Relaxed structures from a DFT study of CH3C(O)CHC(O)CH2O adsorbed on Cu(111)

They can include metastable forms and reference structures, such as a clean host or a free molecule. Learned potentials proposed many of the starting structures, and made any amorphous part.

A slab (C5Cu64H6O3), relaxed in rev-vdW-DF2 with the first 32 atoms held:
78
Lattice="10.2041 0 0 -5.102 8.837 0 0 0 25" pbc="T T F"
Cu 1.276 0.736 6
Cu 3.826 0.736 6
Cu 6.378 0.736 6
Cu 8.929 0.736 6
Cu 0 2.946 6
Cu 2.551 2.946 6
Cu 5.102 2.946 6
Cu 7.653 2.946 6
Cu -1.276 5.155 6
Cu 1.275 5.155 6
Cu 3.826 5.155 6
Cu 6.378 5.155 6
Cu -2.551 7.364 6
Cu 0 7.364 6
Cu 2.551 7.364 6
Cu 5.102 7.364 6
Cu 0 0 8.083
Cu 2.551 0 8.083
Cu 5.102 0 8.083
Cu 7.653 0 8.083
Cu -1.276 2.209 8.083
Cu 1.275 2.209 8.083
Cu 3.826 2.209 8.083
Cu 6.378 2.209 8.083
Cu -2.551 4.418 8.083
Cu 0 4.418 8.083
Cu 2.551 4.418 8.083
Cu 5.102 4.418 8.083
Cu -3.827 6.628 8.083
Cu -1.276 6.628 8.083
Cu 1.276 6.628 8.083
Cu 3.826 6.628 8.083
Cu -0.02 1.483 10.135
Cu 7.625 1.48 10.133
Cu -1.3 3.693 10.127
Cu 5.091 5.903 10.137
Cu -3.837 8.121 10.129
Cu 1.231 8.1 10.143
Cu 3.809 8.113 10.12
Cu 2.527 1.511 10.176
Cu 5.072 1.497 10.158
Cu 1.26 3.707 10.19
Cu 3.798 3.691 10.168
Cu 6.338 3.703 10.169
Cu -2.595 5.9 10.163
Cu -0.019 5.902 10.174
Cu 2.521 5.888 10.164
Cu -1.283 8.098 10.157
Cu 3.807 5.253 12.146
Cu 2.554 7.423 12.136
Cu 1.233 0.742 12.199
Cu 3.782 0.714 12.202
Cu 6.357 0.734 12.183
Cu 8.895 0.75 12.205
Cu -0.079 2.926 12.17
Cu 5.066 2.854 12.227
Cu 7.629 2.929 12.18
Cu -1.35 5.128 12.162
Cu -2.589 7.388 12.197
Cu 5.089 7.428 12.173
Cu 2.51 2.911 12.29
Cu 1.205 5.153 12.267
Cu 6.392 5.217 12.284
Cu -0.047 7.394 12.289
O 4.978 4.325 13.581
O 2.192 3.939 14.042
O 0.603 6.267 14.011
C 2.955 4.68 14.769
C 4.409 4.255 14.898
H 1.252 8.744 14.931
C 1.387 6.618 14.976
H 4.477 3.217 15.271
C 2.541 5.897 15.337
H 4.961 4.928 15.573
C 1.072 7.922 15.65
H 0.003 7.955 15.908
H 3.217 6.369 16.052
H 1.681 8.093 16.547

A slab (C5Cu64H6O3), relaxed in rev-vdW-DF2 with the first 32 atoms held:
78
Lattice="10.2041 0 0 -5.102 8.837 0 0 0 25" pbc="T T F"
Cu 1.276 0.736 6
Cu 3.826 0.736 6
Cu 6.378 0.736 6
Cu 8.929 0.736 6
Cu 0 2.946 6
Cu 2.551 2.946 6
Cu 5.102 2.946 6
Cu 7.653 2.946 6
Cu -1.276 5.155 6
Cu 1.275 5.155 6
Cu 3.826 5.155 6
Cu 6.378 5.155 6
Cu -2.551 7.364 6
Cu 0 7.364 6
Cu 2.551 7.364 6
Cu 5.102 7.364 6
Cu 0 0 8.083
Cu 2.551 0 8.083
Cu 5.102 0 8.083
Cu 7.653 0 8.083
Cu -1.276 2.209 8.083
Cu 1.275 2.209 8.083
Cu 3.826 2.209 8.083
Cu 6.378 2.209 8.083
Cu -2.551 4.418 8.083
Cu 0 4.418 8.083
Cu 2.551 4.418 8.083
Cu 5.102 4.418 8.083
Cu -3.827 6.628 8.083
Cu -1.276 6.628 8.083
Cu 1.276 6.628 8.083
Cu 3.826 6.628 8.083
Cu -0.038 1.492 10.125
Cu 2.53 1.489 10.142
Cu 1.247 3.692 10.125
Cu -0.031 5.898 10.126
Cu 2.528 5.906 10.126
Cu 5.081 5.906 10.137
Cu 3.808 8.121 10.128
Cu 5.085 1.486 10.244
Cu 7.606 1.476 10.16
Cu -1.308 3.721 10.155
Cu 3.825 3.682 10.178
Cu 6.337 3.687 10.162
Cu -2.557 5.918 10.177
Cu -3.831 8.107 10.173
Cu -1.307 8.132 10.163
Cu 1.247 8.13 10.155
Cu 0.042 7.37 12.107
Cu 1.183 0.776 12.182
Cu 3.709 0.814 12.208
Cu 8.905 0.751 12.196
Cu -0.032 2.96 12.196
Cu 2.482 2.999 12.184
Cu 7.647 2.962 12.157
Cu 1.275 5.155 12.162
Cu 3.794 5.194 12.196
Cu 6.338 5.185 12.17
Cu 2.562 7.361 12.177
Cu 5.057 7.386 12.204
Cu 6.404 0.708 12.336
Cu 5.061 2.997 12.328
Cu -1.291 5.116 12.279
Cu -2.654 7.416 12.279
O -1.197 6.841 13.596
O 3.611 0.783 14.213
O 5.532 2.95 14.31
C 4.631 0.094 14.548
C 5.955 0.616 14.671
C 6.253 2.02 14.786
C -0.729 7.444 14.809
H 0.186 6.928 15.146
H 1.597 8.769 15.088
H 7.901 3.347 15.174
H 8.235 1.629 15.596
C 7.473 2.42 15.581
H -1.511 7.362 15.586
H 7.163 2.618 16.62

A slab (C5Cu64H6O3), relaxed in rev-vdW-DF2 with the first 32 atoms held:
78
Lattice="10.2041 0 0 -5.102 8.837 0 0 0 25" pbc="T T F"
Cu 1.276 0.736 6
Cu 3.826 0.736 6
Cu 6.378 0.736 6
Cu 8.929 0.736 6
Cu 0 2.946 6
Cu 2.551 2.946 6
Cu 5.102 2.946 6
Cu 7.653 2.946 6
Cu -1.276 5.155 6
Cu 1.275 5.155 6
Cu 3.826 5.155 6
Cu 6.378 5.155 6
Cu -2.551 7.364 6
Cu 0 7.364 6
Cu 2.551 7.364 6
Cu 5.102 7.364 6
Cu 0 0 8.083
Cu 2.551 0 8.083
Cu 5.102 0 8.083
Cu 7.653 0 8.083
Cu -1.276 2.209 8.083
Cu 1.275 2.209 8.083
Cu 3.826 2.209 8.083
Cu 6.378 2.209 8.083
Cu -2.551 4.418 8.083
Cu 0 4.418 8.083
Cu 2.551 4.418 8.083
Cu 5.102 4.418 8.083
Cu -3.827 6.628 8.083
Cu -1.276 6.628 8.083
Cu 1.276 6.628 8.083
Cu 3.826 6.628 8.083
Cu -0.021 1.483 10.126
Cu -1.295 3.691 10.132
Cu 6.356 3.696 10.14
Cu -2.572 5.911 10.128
Cu -3.845 8.12 10.124
Cu -1.295 8.108 10.147
Cu 3.801 8.111 10.14
Cu 2.523 1.513 10.165
Cu 5.097 1.467 10.173
Cu 7.61 1.473 10.181
Cu 1.259 3.7 10.172
Cu 3.793 3.691 10.163
Cu -0.003 5.901 10.168
Cu 2.526 5.891 10.155
Cu 5.068 5.898 10.159
Cu 1.245 8.12 10.169
Cu 2.589 7.419 12.138
Cu 1.239 0.744 12.206
Cu 3.772 0.759 12.189
Cu 8.933 0.76 12.184
Cu -0.064 2.927 12.181
Cu 5.105 2.954 12.165
Cu 7.632 2.973 12.204
Cu 1.19 5.099 12.226
Cu -1.34 5.152 12.173
Cu 3.903 5.211 12.219
Cu 6.379 5.174 12.199
Cu -2.604 7.381 12.202
Cu -0.126 7.422 12.206
Cu 5.109 7.403 12.194
Cu 6.37 0.76 12.345
Cu 2.507 2.892 12.3
O 1.236 6.671 13.649
O 2.74 4.482 13.657
O 6.43 0.576 14.363
C 2.009 6.537 14.695
C 2.501 5.109 14.905
C 7.113 0.122 15.328
H 1.71 4.55 15.446
H 3.414 5.106 15.524
C 2.366 7.589 15.521
H 8.456 1.696 15.83
C 7.635 1.139 16.314
H 3.018 7.357 16.364
H 6.844 1.867 16.543
H 8.013 0.687 17.24

A slab (C5Cu64H6O3), relaxed in rev-vdW-DF2 with the first 32 atoms held:
78
Lattice="10.2041 0 0 -5.102 8.837 0 0 0 25" pbc="T T F"
Cu 1.276 0.736 6
Cu 3.826 0.736 6
Cu 6.378 0.736 6
Cu 8.929 0.736 6
Cu 0 2.946 6
Cu 2.551 2.946 6
Cu 5.102 2.946 6
Cu 7.653 2.946 6
Cu -1.276 5.155 6
Cu 1.275 5.155 6
Cu 3.826 5.155 6
Cu 6.378 5.155 6
Cu -2.551 7.364 6
Cu 0 7.364 6
Cu 2.551 7.364 6
Cu 5.102 7.364 6
Cu 0 0 8.083
Cu 2.551 0 8.083
Cu 5.102 0 8.083
Cu 7.653 0 8.083
Cu -1.276 2.209 8.083
Cu 1.275 2.209 8.083
Cu 3.826 2.209 8.083
Cu 6.378 2.209 8.083
Cu -2.551 4.418 8.083
Cu 0 4.418 8.083
Cu 2.551 4.418 8.083
Cu 5.102 4.418 8.083
Cu -3.827 6.628 8.083
Cu -1.276 6.628 8.083
Cu 1.276 6.628 8.083
Cu 3.826 6.628 8.083
Cu -0.024 1.493 10.137
Cu 2.523 1.49 10.123
Cu 1.237 3.702 10.127
Cu 3.8 3.704 10.137
Cu -3.843 8.113 10.134
Cu -1.279 8.103 10.144
Cu 3.807 8.113 10.125
Cu 5.093 1.486 10.17
Cu 7.613 1.488 10.194
Cu -1.324 3.684 10.175
Cu 6.36 3.692 10.171
Cu -2.587 5.897 10.162
Cu -0.021 5.928 10.159
Cu 2.54 5.89 10.162
Cu 5.079 5.885 10.169
Cu 1.248 8.123 10.175
Cu 3.742 0.756 12.139
Cu 4.997 2.924 12.149
Cu 1.249 0.749 12.207
Cu 8.955 0.724 12.173
Cu 2.473 2.949 12.17
Cu -0.014 2.958 12.204
Cu -1.268 5.176 12.201
Cu 1.241 5.161 12.2
Cu 6.438 5.221 12.235
Cu -2.569 7.396 12.184
Cu 2.579 7.36 12.161
Cu 5.101 7.399 12.178
Cu 6.388 0.726 12.278
Cu 7.674 2.972 12.29
Cu 3.739 5.187 12.275
Cu -0.032 7.354 12.287
O 5.215 4.39 13.584
O 0.618 8.48 14.008
O 6.956 2.18 14.052
C 5.931 2.468 14.776
C 5.562 3.937 14.9
C 5.037 0.141 14.984
H -1.836 7.795 14.95
H 6.424 4.521 15.273
C 5.089 1.499 15.351
H 4.703 4.075 15.576
C -1.03 8.05 15.664
H -0.52 7.109 15.916
H 4.345 1.847 16.068
H -1.475 8.49 16.564

A slab (C5Cu64H6O3), relaxed in rev-vdW-DF2 with the first 32 atoms held:
78
Lattice="10.2041 0 0 -5.102 8.837 0 0 0 25" pbc="T T F"
Cu 1.276 0.736 6
Cu 3.826 0.736 6
Cu 6.378 0.736 6
Cu 8.929 0.736 6
Cu 0 2.946 6
Cu 2.551 2.946 6
Cu 5.102 2.946 6
Cu 7.653 2.946 6
Cu -1.276 5.155 6
Cu 1.275 5.155 6
Cu 3.826 5.155 6
Cu 6.378 5.155 6
Cu -2.551 7.364 6
Cu 0 7.364 6
Cu 2.551 7.364 6
Cu 5.102 7.364 6
Cu 0 0 8.083
Cu 2.551 0 8.083
Cu 5.102 0 8.083
Cu 7.653 0 8.083
Cu -1.276 2.209 8.083
Cu 1.275 2.209 8.083
Cu 3.826 2.209 8.083
Cu 6.378 2.209 8.083
Cu -2.551 4.418 8.083
Cu 0 4.418 8.083
Cu 2.551 4.418 8.083
Cu 5.102 4.418 8.083
Cu -3.827 6.628 8.083
Cu -1.276 6.628 8.083
Cu 1.276 6.628 8.083
Cu 3.826 6.628 8.083
Cu -1.301 3.694 10.133
Cu 1.264 3.691 10.144
Cu 3.812 3.689 10.149
Cu -2.576 5.898 10.129
Cu -0.03 5.906 10.13
Cu 2.528 5.906 10.133
Cu 5.08 5.908 10.133
Cu -3.85 8.112 10.146
Cu 1.254 8.116 10.137
Cu -0.019 1.478 10.195
Cu 2.522 1.48 10.166
Cu 5.067 1.496 10.168
Cu 7.652 1.48 10.168
Cu 6.33 3.682 10.163
Cu -1.302 8.133 10.167
Cu 3.803 8.143 10.185
Cu 1.239 0.681 12.2
Cu 3.815 0.67 12.247
Cu 6.363 0.734 12.17
Cu -0.04 3.018 12.183
Cu 2.471 3.033 12.169
Cu 7.622 2.986 12.178
Cu -1.305 5.173 12.205
Cu 1.235 5.202 12.194
Cu 3.797 5.205 12.172
Cu 6.352 5.175 12.201
Cu -2.566 7.319 12.182
Cu 5.061 7.339 12.187
Cu -0.016 7.361 12.197
Cu 2.51 7.37 12.2
Cu 5.12 3.003 12.284
Cu 8.9 0.762 12.357
O 3.622 2.182 13.581
O 1.492 0.422 14.149
O 8.894 1.057 14.34
C 1.608 1.557 14.74
C 3.038 2.08 14.887
H 7.711 3.369 15.038
C -0.849 2.002 15.063
C 0.529 2.322 15.209
H 3.052 3.071 15.371
H 3.626 1.365 15.491
C 8.334 2.845 15.786
H 0.768 3.226 15.771
H 7.66 2.188 16.355
H -1.421 3.587 16.457
